Relaxed point defects in MgGeO3 (Cmcm)

Each is one defect in a periodic cell, named by the atoms that it adds and removes. Nearby atoms may have rearranged, and its site needn't be the most stable one. Unless it was free, the lattice is the bulk crystal's, which may come from another functional.

One interstitial P atom (Ge24Mg24O72P, charge +2, atomic moments summing to 0.7 μB), loosely relaxed in r2SCAN:
121
Lattice="8.4284 0 -6.9308 8.4284 0 6.9308 0 -9.3411 -6.9308" pbc="T T T"
O 9.88 -8.173 -10.799
O 7.029 -8.114 -10.767
Ge 11.238 -9.324 -10.214
O 8.431 -5.927 -9.99
O 7.03 -3.912 -8.675
Mg 8.408 -2.443 -8.652
O 5.586 -8.567 -8.621
O 8.453 -8.567 -8.634
O 14.022 -8.567 -8.634
O 11.238 -8.518 -8.585
Mg 7.041 -7.124 -8.619
Mg 9.817 -7.067 -8.553
Mg 12.658 -7.067 -8.553
O 5.637 -5.918 -7.397
O 8.446 -5.92 -7.366
O 11.239 -5.85 -7.341
Ge 2.811 -8.593 -7.156
Ge 9.806 -4.629 -6.956
Ge 4.211 -4.741 -6.949
Ge 7.012 -4.707 -6.94
Ge 8.373 -0.011 -6.873
O 7.058 -8.115 -6.476
O 9.849 -8.104 -6.496
O 12.628 -8.104 -6.495
O 15.42 -8.115 -6.476
O 5.59 -3.469 -6.533
O 8.367 -3.494 -6.496
O 11.24 -3.386 -6.516
O 1.284 -8.028 -6.431
O 4.338 -8.028 -6.43
O 11.239 -1.195 -5.389
Mg 11.24 -6.844 -5.295
Mg 6.99 -2.261 -5.259
Mg 5.641 -6.925 -5.154
Mg 8.438 -6.903 -5.199
Mg 14.041 -6.903 -5.199
O 1.407 -5.49 -5.204
O 4.215 -5.49 -5.204
O 7.013 -5.469 -5.203
O 9.831 -5.408 -5.228
O 12.648 -5.408 -5.228
O 5.59 -0.805 -5.165
O 8.395 -0.777 -5.128
Mg 2.811 -6.882 -4.858
Mg 9.713 -2.29 -4.889
Mg 12.764 -2.289 -4.889
O 2.811 -3.482 -3.974
O 4.168 -8.173 -3.868
O 9.788 -8.094 -3.93
O 12.687 -8.093 -3.93
O 5.614 -3.444 -3.908
O 8.418 -3.433 -3.872
O 11.239 -3.427 -3.871
O 14.061 -3.433 -3.873
O 7.019 -8.114 -3.836
Ge 11.237 -9.278 -3.536
Ge 1.375 -4.697 -3.489
Ge 4.247 -4.697 -3.49
Ge 7.017 -4.674 -3.475
Ge 9.838 -4.655 -3.492
Ge 12.641 -4.655 -3.492
Ge 15.462 -4.673 -3.475
Ge 5.621 -0.015 -3.442
Ge 8.404 -0.006 -3.416
O 5.619 -5.927 -3.059
O 8.43 -5.896 -3.097
O 11.239 -5.879 -3.12
O 14.048 -5.895 -3.097
O 2.811 -5.902 -3.036
O 4.166 -1.159 -2.979
O 7.005 -1.238 -2.98
O 9.864 -1.237 -3.033
O 12.612 -1.238 -3.034
Mg 2.811 -2.521 -2.278
Mg 9.73 -6.967 -2.007
Mg 12.746 -6.968 -2.009
O 11.238 -8.2 -1.929
O 1.409 -3.882 -1.77
O 4.213 -3.882 -1.77
O 8.462 -8.567 -1.691
Mg 7.007 -7.126 -1.689
O 7.019 -3.912 -1.745
O 9.829 -3.924 -1.747
O 12.649 -3.924 -1.746
Mg 5.642 -2.443 -1.719
Mg 8.42 -2.466 -1.639
Mg 11.239 -2.492 -1.648
Mg 14.057 -2.465 -1.636
O 8.413 -5.919 -0.468
O 11.239 -5.948 -0.46
O 5.604 -5.921 -0.435
O 7.084 -1.236 -0.366
O 9.852 -1.242 -0.404
O 12.625 -1.241 -0.403
O 15.394 -1.236 -0.366
O 1.132 -1.449 -0.298
O 4.489 -1.449 -0.297
P 2.811 -1.392 -0.055
Ge 7.038 -4.707 -0.01
Ge 9.84 -4.741 -0.019
Ge 4.245 -4.629 -0.025
Ge 8.455 -0.002 0.038
Ge 11.239 -0.004 0.04
Ge 14.023 -0.002 0.038
Ge 5.677 -0.011 0.058
O 5.683 -3.493 0.434
O 8.46 -3.47 0.397
O 11.239 -3.484 0.377
Mg 9.83 -2.29 1.606
Mg 12.647 -2.289 1.606
O 7.038 -5.469 1.727
Mg 7.06 -2.261 1.672
O 11.238 -0.811 1.738
Mg 8.41 -6.925 1.778
O 5.655 -0.778 1.803
O 8.459 -0.805 1.766
O 8.436 -3.444 3.024
Ge 5.644 -0.007 3.515
Ge 8.426 -0.015 3.489
O 7.043 -1.239 3.952
O 9.882 -1.159 3.951

One interstitial P atom (Ge24Mg24O72P, charge +4, atomic moments summing to 0.8 μB), loosely relaxed in r2SCAN:
121
Lattice="8.4284 0 -6.9308 8.4284 0 6.9308 0 -9.3411 -6.9308" pbc="T T T"
O 9.889 -8.178 -10.812
O 7.04 -8.117 -10.815
Ge 8.412 -9.329 -10.376
Ge 11.239 -9.306 -10.172
O 8.435 -5.928 -9.972
O 8.443 -8.556 -8.657
O 14.033 -8.556 -8.657
O 7.034 -3.915 -8.658
O 5.587 -8.598 -8.648
O 11.238 -8.48 -8.571
Mg 7.025 -7.108 -8.617
Mg 9.801 -7.051 -8.562
Mg 12.676 -7.051 -8.563
O 5.646 -5.92 -7.364
O 8.436 -5.906 -7.348
O 11.239 -5.758 -7.296
Ge 2.811 -8.593 -7.063
Ge 9.756 -4.632 -6.955
Ge 5.715 -9.312 -6.903
Ge 8.462 -9.338 -6.93
Ge 11.239 -9.326 -6.889
Ge 14.016 -9.337 -6.93
Ge 16.762 -9.311 -6.903
Ge 4.207 -4.767 -6.931
Ge 7.004 -4.679 -6.926
O 7.073 -8.103 -6.507
O 9.844 -8.087 -6.503
O 12.634 -8.087 -6.503
O 15.405 -8.102 -6.507
O 5.59 -3.46 -6.522
O 8.398 -3.44 -6.494
O 11.239 -3.211 -6.493
O 1.238 -8.036 -6.449
O 4.384 -8.037 -6.448
Mg 11.239 -6.829 -5.292
Mg 7.009 -2.257 -5.273
O 11.239 -1.161 -5.26
Mg 5.657 -6.894 -5.159
Mg 8.446 -6.893 -5.225
Mg 14.033 -6.893 -5.224
O 1.406 -5.493 -5.182
O 4.216 -5.493 -5.182
O 7.031 -5.445 -5.192
O 9.836 -5.378 -5.215
O 12.642 -5.378 -5.215
O 15.448 -5.445 -5.192
O 8.473 -0.804 -5.218
Mg 2.811 -6.852 -4.784
Mg 9.703 -2.309 -4.698
Mg 12.774 -2.31 -4.698
O 2.811 -3.493 -3.961
O 4.159 -8.178 -3.882
O 7.009 -8.117 -3.885
O 9.803 -8.101 -3.923
O 12.674 -8.103 -3.922
O 5.617 -3.443 -3.878
O 8.413 -3.455 -3.824
O 14.065 -3.455 -3.824
O 11.239 -3.447 -3.843
Ge 11.238 -9.302 -3.571
Ge 1.376 -4.69 -3.471
Ge 4.245 -4.69 -3.471
Ge 7.014 -4.687 -3.457
Ge 9.834 -4.691 -3.451
Ge 12.644 -4.691 -3.451
Ge 15.463 -4.687 -3.456
Ge 5.634 -0.015 -3.496
Ge 5.636 -9.329 -3.446
O 8.427 -5.923 -3.077
O 11.239 -5.92 -3.104
O 14.05 -5.923 -3.077
O 4.189 -1.192 -3.07
O 7.032 -1.237 -3.061
O 2.811 -5.897 -2.995
O 5.614 -5.929 -3.041
O 9.852 -1.214 -3.006
O 12.625 -1.214 -3.005
Mg 2.81 -2.485 -2.294
Mg 9.755 -7.028 -2.012
Mg 12.722 -7.028 -2.012
O 11.238 -8.345 -1.869
Mg 5.651 -2.45 -1.84
Mg 16.827 -2.45 -1.84
O 8.462 -8.597 -1.718
Mg 7.024 -7.108 -1.686
O 1.421 -3.862 -1.746
O 4.199 -3.862 -1.746
O 7.016 -3.915 -1.727
O 9.834 -3.948 -1.722
O 12.643 -3.948 -1.722
Mg 8.427 -2.48 -1.632
Mg 11.239 -2.514 -1.555
Mg 14.05 -2.48 -1.631
O 1.468 -1.427 -0.522
O 4.153 -1.428 -0.521
O 11.239 -6.012 -0.435
O 5.613 -5.907 -0.417
O 8.403 -5.92 -0.433
O 7.02 -1.236 -0.421
O 9.85 -1.234 -0.416
O 12.628 -1.234 -0.417
O 15.458 -1.236 -0.421
Ge 9.843 -4.767 0
Ge 7.045 -4.679 0.005
Ge 4.294 -4.632 -0.024
P 2.81 -1.619 0.208
O 8.46 -3.46 0.409
O 11.239 -3.507 0.387
O 5.651 -3.439 0.437
Mg 9.821 -2.285 1.622
Mg 12.657 -2.285 1.622
Mg 7.04 -2.257 1.658
O 5.577 -0.804 1.713
O 8.432 -0.797 1.713
O 11.239 -0.813 1.708
O 14.046 -0.798 1.713
Mg 8.393 -6.895 1.773
O 8.432 -3.443 3.053
Ge 8.416 -0.014 3.434
O 7.018 -1.235 3.87
O 9.86 -1.192 3.861

One interstitial Fe atom (FeGe24Mg24O72, charge +2, atomic moments summing to 3.8 μB), loosely relaxed in r2SCAN:
121
Lattice="8.4284 0 -6.9308 8.4284 0 6.9308 0 -9.3411 -6.9308" pbc="T T T"
O 9.861 -8.152 -10.799
O 7.031 -8.11 -10.802
Ge 8.407 -9.333 -10.358
O 8.43 -5.919 -9.974
O 5.61 -8.548 -8.656
O 7.025 -3.908 -8.663
O 8.44 -8.552 -8.644
O 14.038 -8.552 -8.644
O 11.238 -8.547 -8.631
Mg 7.04 -7.101 -8.626
Mg 9.828 -7.086 -8.59
Mg 12.649 -7.086 -8.59
O 5.639 -5.916 -7.369
O 8.442 -5.907 -7.355
O 11.239 -5.867 -7.34
Ge 2.81 -8.714 -7.053
Ge 8.462 -9.335 -6.912
Ge 11.239 -9.34 -6.925
Ge 14.016 -9.334 -6.912
Ge 4.214 -4.735 -6.937
Ge 7.017 -4.687 -6.927
Ge 9.807 -4.648 -6.938
O 7.055 -8.108 -6.494
O 9.851 -8.097 -6.51
O 12.627 -8.097 -6.51
O 15.423 -8.108 -6.494
O 1.288 -8.047 -6.46
O 4.333 -8.046 -6.46
O 5.596 -3.462 -6.516
O 8.398 -3.468 -6.491
O 11.239 -3.451 -6.468
Mg 11.239 -6.861 -5.299
Mg 7.003 -2.247 -5.274
Mg 5.646 -6.925 -5.17
Mg 8.436 -6.905 -5.2
Mg 14.041 -6.904 -5.2
O 1.401 -5.491 -5.194
O 4.22 -5.491 -5.194
O 7.02 -5.46 -5.192
O 15.458 -5.46 -5.192
O 9.83 -5.428 -5.204
O 12.648 -5.428 -5.204
O 5.603 -0.785 -5.184
O 8.427 -0.787 -5.171
O 11.24 -0.965 -5.079
Mg 2.81 -6.869 -4.858
Mg 9.725 -2.265 -4.76
Mg 12.754 -2.266 -4.759
O 2.81 -3.496 -3.989
O 4.188 -8.152 -3.868
O 7.018 -8.109 -3.872
O 9.811 -8.087 -3.917
O 12.665 -8.087 -3.917
O 14.06 -3.451 -3.853
O 5.617 -3.442 -3.886
O 8.418 -3.45 -3.853
O 11.238 -3.436 -3.849
Ge 11.238 -9.288 -3.561
Ge 1.377 -4.697 -3.483
Ge 4.244 -4.697 -3.483
Ge 7.023 -4.68 -3.464
Ge 9.832 -4.685 -3.466
Ge 12.644 -4.684 -3.465
Ge 15.457 -4.68 -3.463
Ge 5.62 -0.001 -3.464
Ge 5.643 -9.332 -3.428
Ge 11.239 -0.021 -3.372
O 8.427 -5.912 -3.066
O 11.238 -5.903 -3.082
O 14.05 -5.912 -3.065
O 4.167 -1.184 -3.057
O 2.81 -5.902 -3.029
O 5.62 -5.919 -3.044
O 7.004 -1.228 -3.018
O 9.811 -1.237 -2.972
O 12.667 -1.237 -2.973
Mg 2.81 -2.513 -2.325
Mg 9.761 -7.01 -1.936
Mg 12.716 -7.01 -1.937
O 11.238 -8.346 -1.845
O 1.425 -3.871 -1.759
O 4.196 -3.871 -1.759
Mg 5.651 -2.452 -1.804
Mg 16.826 -2.453 -1.803
O 8.439 -8.548 -1.725
Mg 7.01 -7.1 -1.695
O 7.023 -3.908 -1.733
O 9.83 -3.928 -1.732
O 12.647 -3.928 -1.732
Mg 8.431 -2.453 -1.645
Mg 11.239 -2.488 -1.605
Mg 14.045 -2.453 -1.644
O 1.128 -1.335 -0.513
O 4.493 -1.335 -0.514
O 5.608 -5.908 -0.424
O 8.41 -5.916 -0.439
O 11.239 -5.948 -0.444
O 7.1 -1.235 -0.391
O 9.852 -1.244 -0.397
O 12.626 -1.243 -0.397
O 15.377 -1.235 -0.391
Ge 7.033 -4.687 0.004
Ge 9.836 -4.736 -0.006
Ge 4.244 -4.648 -0.007
Ge 5.703 -0.012 0.008
Ge 16.775 -0.012 0.008
Fe 2.811 -1.561 0.085
O 5.652 -3.468 0.44
O 8.454 -3.462 0.415
O 11.239 -3.482 0.387
Mg 9.827 -2.264 1.616
Mg 12.651 -2.264 1.617
Mg 7.048 -2.247 1.657
O 8.447 -0.784 1.747
O 11.239 -0.794 1.709
Mg 8.404 -6.926 1.761
O 5.623 -0.787 1.759
O 8.433 -3.442 3.045
Ge 8.427 -0.001 3.467
O 7.045 -1.229 3.913
O 9.881 -1.184 3.875

One interstitial Fe atom (FeGe24Mg24O72, charge +4, atomic moments summing to 1.9 μB), loosely relaxed in r2SCAN:
121
Lattice="8.4284 0 -6.9308 8.4284 0 6.9308 0 -9.3411 -6.9308" pbc="T T T"
O 7.076 -8.109 -10.864
O 9.889 -8.127 -10.885
Ge 5.647 -9.311 -10.426
Ge 8.457 -9.333 -10.419
Ge 11.263 -9.226 -10.244
O 8.396 -5.931 -9.986
O 8.477 -8.552 -8.696
O 5.691 -8.525 -8.698
Mg 4.28 -7.088 -8.672
Mg 7.066 -7.076 -8.692
O 9.793 -3.921 -8.667
Mg 8.394 -2.451 -8.659
O 11.257 -8.467 -8.61
Mg 12.668 -7.023 -8.59
O 7 -3.897 -8.618
Mg 9.833 -7.062 -8.536
O 5.594 -5.906 -7.33
O 8.369 -5.928 -7.344
O 11.206 -5.879 -7.296
Ge 2.849 -9.252 -7.091
Ge 8.478 -9.326 -6.956
Ge 5.745 -9.294 -6.925
Ge 11.257 -9.314 -6.92
Ge 14.027 -9.298 -6.939
Ge 16.768 -9.23 -6.898
Ge 6.963 -4.674 -6.897
Ge 9.697 -4.704 -6.929
Ge 12.594 -4.75 -6.766
O 1.435 -8.205 -6.558
O 4.235 -8.122 -6.557
O 7.074 -8.072 -6.51
O 9.848 -8.094 -6.523
O 12.654 -8.073 -6.517
O 15.427 -8.041 -6.519
O 5.575 -3.433 -6.46
O 8.356 -3.442 -6.502
O 10.975 -3.595 -6.206
Mg 2.775 -6.977 -5.275
Mg 5.609 -6.938 -5.305
Mg 7.076 -2.217 -5.304
O 8.526 -0.797 -5.277
Mg 8.377 -6.922 -5.162
Mg 11.163 -6.911 -5.181
O 1.388 -5.489 -5.187
O 4.185 -5.532 -5.242
O 9.752 -5.473 -5.156
O 6.965 -5.447 -5.158
O 15.383 -5.391 -5.196
Mg 14.01 -6.923 -5.125
Mg 16.794 -6.862 -5.069
O 12.594 -5.506 -5.1
Mg 9.851 -2.282 -4.935
Mg 12.781 -2.208 -4.579
O 4.2 -8.119 -3.932
O 7.047 -8.068 -3.868
O 9.818 -8.084 -3.903
O 12.677 -8.092 -3.92
O 2.808 -3.519 -3.945
O 5.521 -3.473 -3.795
O 8.392 -3.432 -3.827
O 11.245 -3.434 -3.761
O 14.043 -3.449 -3.761
Ge 4.178 -4.772 -3.608
Ge 5.657 -9.281 -3.46
Ge 11.252 -9.286 -3.542
Ge 1.359 -4.719 -3.462
Ge 6.985 -4.668 -3.435
Ge 9.796 -4.687 -3.427
Ge 12.618 -4.715 -3.381
Ge 15.435 -4.648 -3.416
O 4.198 -1.225 -3.162
O 7.051 -1.227 -3.094
O 9.921 -1.184 -3.128
O 2.815 -5.879 -2.988
O 5.553 -5.873 -2.971
O 8.367 -5.891 -2.991
O 11.193 -5.908 -3.004
O 14.052 -5.915 -3.019
O 12.633 -1.138 -2.979
Mg 2.661 -2.45 -2.344
Mg 5.592 -2.378 -1.989
O 11.277 -8.494 -1.824
Mg 7.077 -7.136 -1.836
Mg 9.86 -7.079 -1.808
O 8.488 -8.609 -1.726
O 5.626 -8.511 -1.735
O 9.773 -3.902 -1.693
O 12.626 -3.893 -1.684
O 6.917 -3.863 -1.646
Mg 11.194 -2.462 -1.647
Mg 8.367 -2.442 -1.62
Mg 14.038 -2.432 -1.631
O 4.014 -3.577 -1.391
O 1.952 -1.473 -0.711
O 4.47 -1.064 -0.719
O 9.868 -1.226 -0.461
O 8.443 -5.958 -0.405
O 11.217 -5.929 -0.404
O 5.581 -5.798 -0.365
O 7.087 -1.217 -0.419
O 12.662 -1.213 -0.417
O 15.496 -1.2 -0.427
Ge 7.103 -4.769 -0.023
Ge 9.844 -4.704 0.016
Ge 12.614 -4.686 -0.001
Fe 3.508 -2.329 0.003
O 8.375 -3.459 0.436
O 11.209 -3.447 0.426
O 5.066 -3.188 0.716
O 3.001 -1.086 1.396
Mg 9.831 -2.229 1.637
Mg 7.047 -2.206 1.728
Mg 12.677 -2.196 1.657
O 8.443 -0.762 1.696
O 11.243 -0.767 1.693
O 14.099 -0.756 1.702
O 5.649 -0.736 1.745
O 8.419 -3.45 3.066
Ge 8.433 -0.01 3.424
O 9.826 -1.209 3.771
O 7.024 -1.21 3.874

One interstitial Fe atom (FeGe24Mg24O72, atomic moments summing to 1.9 μB), loosely relaxed in r2SCAN:
121
Lattice="8.4284 0 -6.9308 8.4284 0 6.9308 0 -9.3411 -6.9308" pbc="T T T"
O 7.024 -8.102 -10.776
O 9.837 -8.129 -10.772
Ge 5.615 -9.337 -10.371
Ge 8.404 -9.34 -10.337
O 8.423 -5.914 -9.984
Mg 8.401 -2.454 -8.705
O 11.239 -8.567 -8.64
O 5.604 -8.538 -8.644
O 8.436 -8.55 -8.627
O 14.041 -8.548 -8.627
Mg 7.041 -7.11 -8.639
Mg 9.835 -7.1 -8.629
Mg 12.642 -7.099 -8.629
O 5.626 -5.909 -7.386
O 8.434 -5.93 -7.373
O 11.239 -5.908 -7.366
Ge 2.812 -8.88 -7.139
Ge 8.456 -9.329 -6.892
Ge 11.239 -9.34 -6.917
Ge 14.021 -9.329 -6.893
Ge 4.21 -4.705 -6.939
Ge 7.012 -4.71 -6.939
Ge 9.812 -4.665 -6.95
Ge 8.384 -0.03 -6.905
O 7.041 -8.112 -6.48
O 9.851 -8.098 -6.51
O 12.626 -8.097 -6.51
O 15.437 -8.111 -6.48
O 1.324 -8.033 -6.479
O 4.299 -8.033 -6.479
O 5.595 -3.464 -6.518
O 8.367 -3.525 -6.491
O 11.239 -3.516 -6.483
Mg 11.239 -6.872 -5.295
Mg 7.012 -2.241 -5.312
Mg 5.624 -6.956 -5.178
Mg 8.43 -6.916 -5.175
Mg 14.048 -6.916 -5.176
O 1.406 -5.487 -5.207
O 4.216 -5.486 -5.207
O 7.004 -5.484 -5.198
O 15.474 -5.484 -5.198
O 9.825 -5.449 -5.213
O 12.653 -5.448 -5.213
O 5.603 -0.781 -5.162
O 8.391 -0.766 -5.123
Mg 2.811 -6.927 -4.993
O 11.239 -0.911 -5.007
Mg 9.761 -2.201 -4.846
Mg 12.716 -2.202 -4.847
O 2.81 -3.474 -3.968
O 9.796 -8.077 -3.935
O 12.681 -8.076 -3.935
O 5.615 -3.441 -3.902
O 8.427 -3.439 -3.89
O 11.238 -3.421 -3.869
O 14.051 -3.44 -3.89
O 4.212 -8.128 -3.842
O 7.025 -8.101 -3.845
Ge 11.238 -9.252 -3.518
Ge 1.381 -4.703 -3.493
Ge 4.24 -4.702 -3.492
Ge 7.026 -4.669 -3.48
Ge 9.836 -4.663 -3.486
Ge 12.64 -4.663 -3.486
Ge 15.454 -4.669 -3.48
Ge 5.646 -9.339 -3.406
Ge 8.433 -9.336 -3.439
Ge 11.239 -0.032 -3.409
O 2.81 -5.913 -3.066
O 5.627 -5.912 -3.053
O 8.432 -5.895 -3.07
O 11.238 -5.87 -3.086
O 14.046 -5.894 -3.07
O 4.169 -1.165 -3.037
O 6.987 -1.224 -2.981
O 9.78 -1.248 -2.938
O 12.698 -1.249 -2.939
Mg 2.81 -2.481 -2.266
O 11.239 -8.245 -1.898
Mg 9.756 -6.978 -1.874
Mg 12.722 -6.978 -1.874
O 1.416 -3.893 -1.775
O 4.204 -3.893 -1.775
Mg 5.648 -2.455 -1.773
O 8.444 -8.537 -1.714
Mg 7.008 -7.108 -1.708
O 7.035 -3.905 -1.747
O 9.829 -3.903 -1.741
O 12.648 -3.904 -1.741
O 15.443 -3.905 -1.747
Mg 8.43 -2.428 -1.651
Mg 14.047 -2.429 -1.65
Mg 11.239 -2.455 -1.641
O 8.424 -5.909 -0.455
O 11.24 -5.903 -0.451
O 5.615 -5.929 -0.442
O 0.991 -1.447 -0.409
O 4.628 -1.449 -0.409
O 7.141 -1.235 -0.368
O 9.858 -1.241 -0.371
O 12.62 -1.241 -0.371
O 15.336 -1.235 -0.369
Ge 4.237 -4.664 -0.019
Ge 7.038 -4.709 -0.009
Ge 9.84 -4.705 -0.009
Fe 2.81 -1.615 -0.04
Ge 5.665 -0.031 0.026
O 5.683 -3.524 0.44
O 8.456 -3.464 0.413
O 11.239 -3.455 0.396
Mg 7.039 -2.241 1.621
Mg 9.832 -2.242 1.651
Mg 12.647 -2.242 1.654
O 11.239 -0.771 1.737
Mg 8.425 -6.957 1.753
O 5.66 -0.766 1.808
O 8.447 -0.781 1.77
O 8.435 -3.44 3.03
O 7.061 -1.224 3.95
O 9.879 -1.164 3.894

One interstitial Fe atom (FeGe24Mg24O72, charge -2, atomic moments summing to 1.9 μB), loosely relaxed in r2SCAN:
121
Lattice="8.4284 0 -6.9308 8.4284 0 6.9308 0 -9.3411 -6.9308" pbc="T T T"
O 7.027 -8.098 -10.78
O 9.831 -8.127 -10.769
Ge 5.617 -9.332 -10.371
O 8.415 -5.92 -9.982
Mg 8.411 -2.452 -8.717
O 11.24 -8.559 -8.637
O 5.604 -8.524 -8.648
O 8.437 -8.542 -8.623
O 14.042 -8.542 -8.623
Mg 7.044 -7.1 -8.649
Mg 9.837 -7.091 -8.633
Mg 12.643 -7.091 -8.633
O 5.625 -5.912 -7.395
O 8.432 -5.938 -7.379
O 11.239 -5.915 -7.368
Ge 2.813 -8.897 -7.136
Ge 9.811 -4.665 -6.951
Ge 8.459 -9.325 -6.888
Ge 11.239 -9.339 -6.913
Ge 14.021 -9.325 -6.889
Ge 4.207 -4.702 -6.939
Ge 7.013 -4.713 -6.941
Ge 8.392 -0.032 -6.906
O 7.042 -8.11 -6.472
O 9.855 -8.091 -6.504
O 12.626 -8.092 -6.505
O 15.439 -8.109 -6.474
O 1.335 -8.028 -6.47
O 4.289 -8.027 -6.471
O 5.596 -3.461 -6.514
O 8.362 -3.529 -6.482
O 11.237 -3.519 -6.465
Mg 11.239 -6.878 -5.285
Mg 7.01 -2.251 -5.319
Mg 5.623 -6.966 -5.172
Mg 8.428 -6.921 -5.176
Mg 14.049 -6.919 -5.179
O 1.405 -5.497 -5.21
O 4.216 -5.497 -5.21
O 7.001 -5.496 -5.2
O 9.823 -5.46 -5.215
O 12.654 -5.458 -5.215
O 15.476 -5.494 -5.201
O 5.603 -0.786 -5.16
O 8.386 -0.775 -5.12
Mg 2.81 -6.937 -5.003
O 11.239 -0.903 -5.003
Mg 9.764 -2.201 -4.861
Mg 12.71 -2.201 -4.851
O 2.812 -3.471 -3.984
O 9.795 -8.071 -3.938
O 12.683 -8.071 -3.939
O 5.615 -3.433 -3.905
O 8.424 -3.433 -3.895
O 11.24 -3.412 -3.868
O 14.055 -3.432 -3.893
O 4.219 -8.127 -3.838
O 7.024 -8.099 -3.847
Ge 11.237 -9.248 -3.517
Ge 1.38 -4.708 -3.495
Ge 4.241 -4.709 -3.494
Ge 7.024 -4.667 -3.482
Ge 9.835 -4.657 -3.489
Ge 12.643 -4.658 -3.488
Ge 15.454 -4.666 -3.482
Ge 8.431 -9.334 -3.438
Ge 8.401 -0.004 -3.402
Ge 11.238 -0.03 -3.405
O 2.81 -5.926 -3.064
O 8.431 -5.896 -3.069
O 11.238 -5.866 -3.085
O 14.045 -5.897 -3.069
O 5.633 -5.921 -3.05
O 4.17 -1.166 -3.04
O 6.979 -1.225 -2.967
O 9.773 -1.255 -2.93
O 12.702 -1.255 -2.929
Mg 2.811 -2.49 -2.288
O 11.24 -8.233 -1.895
Mg 9.757 -6.963 -1.861
Mg 12.723 -6.964 -1.862
O 1.419 -3.891 -1.776
O 4.201 -3.891 -1.775
Mg 5.638 -2.453 -1.797
O 8.447 -8.526 -1.714
Mg 7.008 -7.101 -1.714
O 7.034 -3.894 -1.746
O 9.827 -3.889 -1.741
O 12.649 -3.89 -1.74
O 15.444 -3.894 -1.746
Mg 8.427 -2.42 -1.645
Mg 11.239 -2.447 -1.646
Mg 14.05 -2.421 -1.645
O 8.42 -5.912 -0.465
O 11.237 -5.906 -0.459
O 5.615 -5.937 -0.447
O 0.99 -1.46 -0.408
O 4.636 -1.455 -0.422
O 7.148 -1.233 -0.364
O 9.859 -1.241 -0.369
O 12.619 -1.24 -0.368
O 15.331 -1.234 -0.365
Fe 2.816 -1.637 -0.055
Ge 4.236 -4.663 -0.019
Ge 7.033 -4.711 -0.011
Ge 9.84 -4.702 -0.009
Ge 5.66 -0.031 0.022
O 5.685 -3.527 0.45
O 8.452 -3.461 0.416
O 11.239 -3.446 0.399
Mg 7.037 -2.25 1.612
Mg 9.83 -2.248 1.654
Mg 12.646 -2.247 1.658
O 11.238 -0.777 1.738
Mg 8.426 -6.965 1.758
O 5.661 -0.776 1.81
O 8.447 -0.788 1.773
O 8.435 -3.434 3.024
Ge 5.648 -0.004 3.529
O 9.878 -1.166 3.896
O 7.067 -1.226 3.964
